Relaxed surfaces of Ba8Ta7O24 (P3m1)

Miller indices refer to the conventional cell with roughly a = 5.9 Å, c = 19.2 Å. A slab's termination, or an adsorbate's site, needn't be the most stable one. Unless it was free, the lattice is the bulk crystal's, which may come from another functional.

A (11-21) slab (32 Ba, 96 O and 28 Ta atoms), relaxed in r2SCAN with the first 66 atoms held:
156
Lattice="10.1335 0 0 5.0667 19.2266 0 0 0 29.0624" pbc="T T F"
O 5.896 8.266 12.145
O 10.028 17.718 12.146
O 10.963 8.258 12.196
Ba 5.067 18.359 12.245
Ba 3.378 0.918 12.52
O 12.64 10.636 12.489
O 8.404 1.262 12.573
O 7.573 10.621 12.581
Ta 6.756 2.108 12.703
Ba 10.133 3.278 12.883
O 5.042 3.529 12.922
O 5.89 12.936 12.853
O 10.957 12.925 12.925
Ta 3.378 4.587 13.085
O 4.231 15.157 13.216
O 9.298 15.152 13.247
Ba 6.756 5.711 13.258
O 1.701 5.784 13.269
Ta 10.133 6.895 13.44
O 7.653 17.509 13.501
O 8.475 8.04 13.616
Ba 3.378 8.267 13.651
O 12.72 17.481 13.682
Ta 6.756 9.138 13.785
O 5.931 1.045 13.984
O 5.121 10.406 13.98
Ba 10.133 10.423 13.983
O 0.865 1.034 14.053
Ta 6.756 11.657 14.173
O 2.546 3.31 14.346
Ba 3.378 12.599 14.318
O 8.487 12.708 14.335
O 7.613 3.303 14.389
Ta 10.133 13.968 14.529
O 4.216 5.563 14.704
O 9.283 5.56 14.725
O 11.804 14.932 14.677
Ba 6.756 15.373 14.745
Ta 13.511 16.325 14.892
O 10.963 7.821 15.036
O 4.961 17.273 15.037
O 5.896 7.813 15.088
Ba 10.133 17.914 15.136
Ba 8.445 0.473 15.411
O 7.573 10.19 15.38
O 3.337 0.817 15.464
O 12.64 10.176 15.472
Ta 1.689 1.663 15.594
O 10.957 12.491 15.744
Ba 5.067 2.833 15.774
O 10.109 3.084 15.813
O 5.89 12.48 15.816
Ta 8.445 4.142 15.976
Ba 1.689 5.266 16.149
O 4.231 14.707 16.138
O 9.298 14.712 16.107
O 6.768 5.339 16.16
Ta 5.067 6.45 16.331
O 12.72 17.064 16.392
O 3.408 7.595 16.507
Ba 8.445 7.822 16.542
O 7.653 17.036 16.574
Ta 11.822 8.693 16.676
O 0.865 0.6 16.875
Ba 5.067 9.978 16.874
O 10.187 9.961 16.872
O 4.7 16.77 7.728
O 1.174 2.541 8.225
Ba 9.015 1.743 8.771
O 7.643 3.957 8.849
Ba 6.85 15.755 9.014
O 11.857 16.859 8.962
Ta 13.69 16.994 9.124
O 4.207 6.144 9.262
O 10.891 8.527 9.526
O 3.505 1.745 9.684
Ba 10.144 18.665 9.727
O 13.916 18.685 9.812
Ta 1.861 2.56 9.911
Ba 5.225 3.746 9.899
O 12.665 11.018 9.899
Ba 1.702 6.21 10.14
O 10.141 4.033 10.163
O 5.981 13.507 10.167
O 10.954 13.493 10.232
Ta 8.424 4.858 10.258
O 6.802 6.234 10.446
O 8.948 15.561 10.472
O 4.235 15.852 10.493
Ta 5.075 7.131 10.552
Ba 8.527 8.593 10.699
O 7.635 17.965 10.685
O 3.376 8.411 10.805
Ta 11.862 9.471 10.782
O 0.888 1.391 10.904
Ba 4.94 10.861 11.037
O 5.924 1.49 11.137
O 10.363 10.822 11.159
Ta 11.837 12.275 11.221
Ba 8.532 13.152 11.345
O 2.598 3.814 11.362
O 13.532 13.209 11.522
O 7.547 3.818 11.644
Ta 5.125 14.346 11.668
Ba 11.695 15.678 11.756
O 9.299 6.034 11.879
O 6.634 15.515 11.892
Ta 8.394 16.752 11.933
O 4.192 6.073 12.022
O 5.941 0.478 17.007
Ba 8.426 12.169 17.015
O 2.51 2.976 17.112
Ta 11.815 11.219 17.066
O 3.421 12.181 17.274
O 7.657 2.919 17.364
O 9.248 5.262 17.432
Ta 5.052 13.609 17.491
O 4.235 5.195 17.588
O 6.674 14.602 17.555
Ba 11.71 14.949 17.658
Ba 5.24 17.46 17.727
O 5.924 7.449 17.872
O 10.967 7.381 17.918
Ta 8.317 15.948 17.948
O 9.965 16.827 18.017
O 8.52 0.473 18.355
Ta 6.834 1.255 18.391
O 12.556 9.743 18.377
O 7.563 9.801 18.382
O 5.127 2.792 18.591
O 10.843 12.149 18.576
O 5.924 12.138 18.716
Ba 10.267 2.355 18.783
Ta 3.37 3.513 18.758
O 4.011 14.236 18.894
O 1.729 4.925 18.99
O 9.229 14.313 19.037
Ba 8.891 19.088 19.012
Ba 6.776 4.885 19.208
Ta 10.14 5.815 19.157
O 7.424 16.908 19.243
O 8.423 7.191 19.3
Ba 3.427 7.22 19.437
Ta 6.728 8.22 19.671
O 5.34 9.646 19.71
O 2.59 2.233 19.795
Ba 10.075 9.294 19.777
O 6.098 0.602 19.903
Ta 7.069 11.066 19.882
Ba 3.279 11.928 20.036
O 9.255 4.514 20.092
Ta 9.608 12.755 20.063
O 5.78 6.91 20.546
O 7.617 9.472 20.933
O 7.906 12.408 20.962
O 10.986 12.347 21.2

A (10-11) slab (24 Ba, 72 O and 21 Ta atoms), relaxed in r2SCAN with the first 51 atoms held:
117
Lattice="5.8506 0 0 2.9253 19.6666 0 0 0 30.5817" pbc="T T F"
O 4.423 19.383 12.58
O 7.278 19.383 12.58
O 5.851 16.424 12.796
Ba 2.925 4.278 12.943
O 4.372 13.947 12.89
O 7.329 13.947 12.89
Ba 2.925 17.078 12.861
O 5.851 4.353 12.951
Ba 5.851 11.447 13.107
O 2.925 11.564 13.095
O 1.509 9.078 13.377
O 4.341 9.078 13.377
Ta 2.925 7.629 13.837
Ba 5.851 1.464 13.941
O 2.925 1.703 14.031
Ta 5.851 15.089 14.078
O 1.436 6.333 14.381
O 4.414 6.333 14.381
Ta 2.925 10.091 14.493
Ta 5.851 5 14.884
Ba 5.851 18.389 14.958
O 4.48 15.812 15.09
O 7.222 15.812 15.09
O 2.925 18.715 15.087
O 1.473 3.695 15.416
O 4.377 3.695 15.416
O 5.851 13.288 15.365
Ba 2.925 13.724 15.462
O 4.424 10.895 15.604
O 7.277 10.895 15.604
O 2.925 8.446 15.747
Ba 5.851 8.45 15.804
Ta 2.925 2.309 15.914
O 1.484 1.06 16.442
O 4.366 1.06 16.442
Ta 5.851 11.915 16.728
O 5.851 5.692 16.785
Ba 2.925 5.907 16.874
Ta 2.925 19.117 16.9
O 4.353 18.078 17.476
O 7.348 18.078 17.476
O 2.925 15.118 17.691
O 2.925 3.047 17.846
Ba 5.851 2.972 17.839
O 4.404 12.642 17.786
O 7.297 12.642 17.786
Ba 5.851 15.773 17.756
Ba 2.925 10.141 18.003
O 5.851 10.259 17.991
O 1.416 7.773 18.273
O 4.435 7.773 18.273
O 3.279 18.61 7.896
Ba 3.164 13.337 8.127
O 2.934 5.322 8.24
Ba 5.838 5.449 8.197
O 4.271 15.515 8.15
O 6.119 13.168 8.475
O 4.663 10.414 8.614
Ta 3.172 16.954 8.619
O 7.176 10.344 8.694
Ta 5.857 8.918 9.109
Ba 2.901 2.803 9.174
O 5.836 3.019 9.193
O 1.42 7.535 9.319
O 4.412 7.56 9.311
Ta 5.954 11.728 9.541
Ta 2.925 6.267 9.886
Ba 5.816 0.178 10.099
O 2.943 0.489 10.19
Ba 6.061 15.534 10.201
O 8.151 17.227 10.253
O 2.795 14.406 10.433
O 1.438 4.993 10.551
O 4.42 5.009 10.558
O 4.44 12.158 10.691
Ba 2.965 9.766 10.822
O 7.34 12.02 10.832
O 5.833 9.475 10.855
Ta 5.845 3.62 11.038
O 1.451 2.38 11.573
O 4.384 2.392 11.583
O 2.923 7.024 11.838
Ta 2.926 13.252 11.868
Ta 2.927 0.771 12.029
Ba 5.854 7.111 12.051
Ta 5.849 6.351 18.748
Ba 2.923 0.222 18.828
O 5.852 0.446 18.856
Ta 2.906 13.774 18.96
O 1.493 5.046 19.227
O 4.36 5.045 19.23
Ta 5.826 8.804 19.519
Ta 2.924 3.647 19.88
Ba 2.913 17.12 19.852
O 5.834 17.352 19.898
O 2.986 11.939 19.96
O 7.385 14.433 20.044
O 4.236 14.447 20.09
O 1.431 2.442 20.251
O 4.417 2.438 20.251
O 4.261 9.504 20.447
Ba 5.784 12.27 20.386
Ba 2.91 7.14 20.629
O 1.484 9.583 20.613
O 5.868 7.04 20.683
Ta 5.845 0.821 20.769
O 4.38 19.42 21.278
O 7.319 19.411 21.263
O 2.929 4.569 21.534
Ta 2.848 10.921 21.516
Ba 5.847 4.322 21.633
Ta 5.818 17.757 21.679
O 4.396 16.762 22.242
O 7.491 12.024 22.337
O 7.239 16.765 22.272
O 4.313 11.469 22.426
Ba 2.81 14.604 22.43

A (10-10) slab (24 Ba, 72 O and 21 Ta atoms), relaxed in r2SCAN with the first 71 atoms held:
117
Lattice="5.8506 0 0 0 19.0027 0 0 0 33.5554" pbc="T T F"
O 1.452 6.753 12.17
O 4.399 6.753 12.17
O 1.479 16.008 12.155
O 4.372 16.008 12.155
Ba 0 1.83 13.009
O 2.925 2.178 13.049
Ta 0 5.542 13.009
O 2.925 9.035 12.979
Ba 0 9.265 13.009
Ba 0 13.648 13.009
O 2.925 13.758 12.967
Ta 0 17.418 13.009
O 1.441 4.471 13.841
O 4.41 4.471 13.841
O 1.371 18.377 13.8
O 4.48 18.377 13.8
O 1.509 11.429 13.88
O 4.341 11.429 13.88
Ta 2.925 3.033 14.698
Ba 2.925 6.679 14.698
O 0 6.753 14.685
Ta 2.925 10.147 14.698
Ta 2.925 12.695 14.698
O 0 16.008 14.716
Ba 2.925 16.455 14.698
O 1.498 2.178 15.522
O 4.353 2.178 15.522
O 1.436 9.035 15.557
O 4.414 9.035 15.557
O 1.426 13.758 15.563
O 4.424 13.758 15.563
O 2.925 11.429 16.333
Ba 0 0.023 16.387
Ba 0 4.217 16.387
O 2.925 4.471 16.412
Ta 0 7.877 16.387
Ba 0 11.447 16.387
Ta 0 15.033 16.387
O 2.925 18.377 16.492
O 1.473 6.753 17.237
O 4.377 6.753 17.237
O 1.447 16.008 17.222
O 4.404 16.008 17.222
O 0 9.035 18.045
O 0 13.758 18.033
Ba 2.925 1.83 18.075
O 0 2.178 18.116
Ta 2.925 5.542 18.075
Ba 2.925 9.265 18.075
Ba 2.925 13.648 18.075
Ta 2.925 17.418 18.075
O 1.484 4.471 18.907
O 4.366 4.471 18.907
O 1.416 11.429 18.947
O 4.435 11.429 18.947
O 1.554 18.377 18.867
O 4.296 18.377 18.867
Ta 0 3.033 19.764
Ba 0 6.679 19.764
O 2.925 6.753 19.752
Ta 0 10.147 19.764
Ta 0 12.695 19.764
O 2.925 16.008 19.783
Ba 0 16.455 19.764
O 1.428 2.178 20.589
O 4.423 2.178 20.589
O 1.489 9.035 20.624
O 4.362 9.035 20.624
O 1.499 13.758 20.63
O 4.352 13.758 20.63
O 0 11.429 21.4
O 0 13.879 7.972
O 0 8.831 8.12
Ba 2.925 9.302 8.096
Ba 2.925 14.152 8.089
O 1.345 11.409 8.847
O 4.506 11.409 8.847
Ta 0 12.899 9.512
Ta 0 10.048 9.571
Ba 0 6.579 9.661
O 2.925 6.75 9.735
O 2.925 16.051 9.73
O 1.521 13.714 10.436
O 4.33 13.714 10.436
O 1.468 9.027 10.494
O 4.383 9.027 10.494
O 0 11.394 11.122
Ta 2.925 7.854 11.309
Ba 2.925 11.469 11.311
Ta 2.925 15.085 11.31
Ba 2.925 4.359 11.402
O 0 4.474 11.408
Ba 2.925 18.547 11.447
O 0 18.525 11.491
Ba 2.925 0.02 21.411
Ba 2.925 4.24 21.388
O 0 4.483 21.433
Ta 2.925 7.756 21.43
Ba 2.925 11.367 21.382
Ta 2.925 15.067 21.385
O 0 18.421 21.621
O 1.45 6.761 22.272
O 4.401 6.761 22.272
O 1.473 15.987 22.278
O 4.378 15.987 22.278
Ta 0 5.478 23.019
O 2.925 2.155 23.142
Ta 0 17.321 23.058
Ba 0 1.774 23.441
O 1.434 4.552 23.902
O 4.416 4.552 23.902
O 1.352 18.2 24.02
O 4.499 18.2 24.02
Ta 2.925 3.184 24.664
O 1.585 2.247 25.526
O 4.265 2.247 25.526
Ba 2.925 0.025 25.764

A (01-11) slab (24 Ba, 72 O and 21 Ta atoms), relaxed in r2SCAN with the first 51 atoms held:
117
Lattice="5.8506 0 0 -2.9253 19.6666 0 0 0 30.4119" pbc="T T F"
O 1.428 3.187 12.242
O 4.423 3.187 12.242
O 0 5.632 12.511
Ba 2.925 5.38 12.552
O 1.452 8.05 12.72
O 4.399 8.05 12.72
Ba 2.925 18.075 12.663
O 0 17.648 12.796
O 2.925 10.463 12.913
Ba 0 10.693 12.883
O -1.509 13.008 13.168
O 1.509 13.008 13.168
Ba 2.925 1.328 13.632
Ta 2.925 14.442 13.631
Ta 0 7.095 13.843
O 0 0.728 13.902
O -1.426 15.692 14.194
O 1.426 15.692 14.194
Ta 2.925 11.98 14.288
O 2.925 3.855 14.748
Ta 0 17.136 14.661
Ba 0 3.508 14.799
O 1.441 6.275 14.922
O 4.41 6.275 14.922
Ba 2.925 8.629 15.182
O 0 8.697 15.151
O -1.447 18.294 15.217
O 1.447 18.294 15.217
O -1.436 11.127 15.405
O 1.436 11.127 15.405
O 2.925 13.64 15.538
Ba 0 13.671 15.585
Ta 0 0.209 15.679
Ta 2.925 5.107 16.121
O 1.371 1.339 16.196
O 4.48 1.339 16.196
Ta 0 10.222 16.505
Ba 2.925 16.233 16.65
O 0 16.329 16.581
O 1.498 4.492 17.138
O 4.353 4.492 17.138
Ba 0 6.685 17.448
O 2.925 6.937 17.406
O 1.473 9.355 17.616
O 4.377 9.355 17.616
Ba 0 19.38 17.559
O 2.925 18.954 17.691
O 0 11.768 17.809
Ba 2.925 11.998 17.779
O -1.416 14.314 18.063
O 1.416 14.314 18.063
Ba 2.925 9.759 7.768
O 0 9.179 8.15
O 2.925 16.827 8.067
O -1.386 11.756 8.328
O 1.386 11.756 8.328
Ta 0 13.261 8.841
O 0 19.218 8.947
Ba 2.925 19.312 9.016
O -1.487 14.456 9.242
O 1.487 14.456 9.242
Ta 0 10.663 9.309
Ta 2.925 5.766 9.391
Ta 2.925 15.91 9.585
O 0 2.379 9.88
O 1.378 4.904 9.901
O 4.472 4.904 9.901
Ba 2.925 2.023 10.102
O 2.925 7.501 10.071
Ba 0 7.465 10.278
O -1.507 17.033 10.421
O 1.507 17.033 10.421
O -1.464 9.839 10.548
O 1.464 9.839 10.548
O 0 12.409 10.585
Ba 2.925 12.486 10.616
Ta 0 18.454 10.655
O 1.585 0.001 11.249
O 4.265 0.001 11.249
Ta 0 3.696 11.159
Ta 2.925 9.02 11.636
O 2.925 14.974 11.737
Ba 0 15.032 11.759
Ba 0 2.718 18.511
Ta 0 15.763 18.502
Ta 2.925 8.334 18.734
O 2.925 2.156 18.795
O -1.478 17.021 19.025
O 1.478 17.021 19.025
Ta 0 13.301 19.275
Ta 2.925 18.438 19.638
O 0 5.175 19.652
O 1.545 7.554 19.805
O 4.306 7.554 19.805
Ba 2.925 4.88 19.895
O 2.925 10.035 19.899
O -1.379 19.549 20.145
O 1.379 19.549 20.145
Ba 0 9.949 20.318
O -1.55 12.569 20.251
O 1.55 12.569 20.251
Ba 2.925 14.962 20.365
Ta 2.925 1.48 20.469
O 0 15.042 20.462
Ta 0 6.47 21.143
O 1.542 2.489 21.177
O 4.309 2.489 21.177
Ta 2.925 11.32 21.308
O 2.925 17.452 21.281
Ba 0 17.55 21.373
O 1.423 5.663 22.061
O 4.427 5.663 22.061
O 0 8.114 22.055
O 1.584 10.635 22.307
O 4.267 10.635 22.307
Ba 2.925 8.065 22.466
Ba 0 3.572 22.76
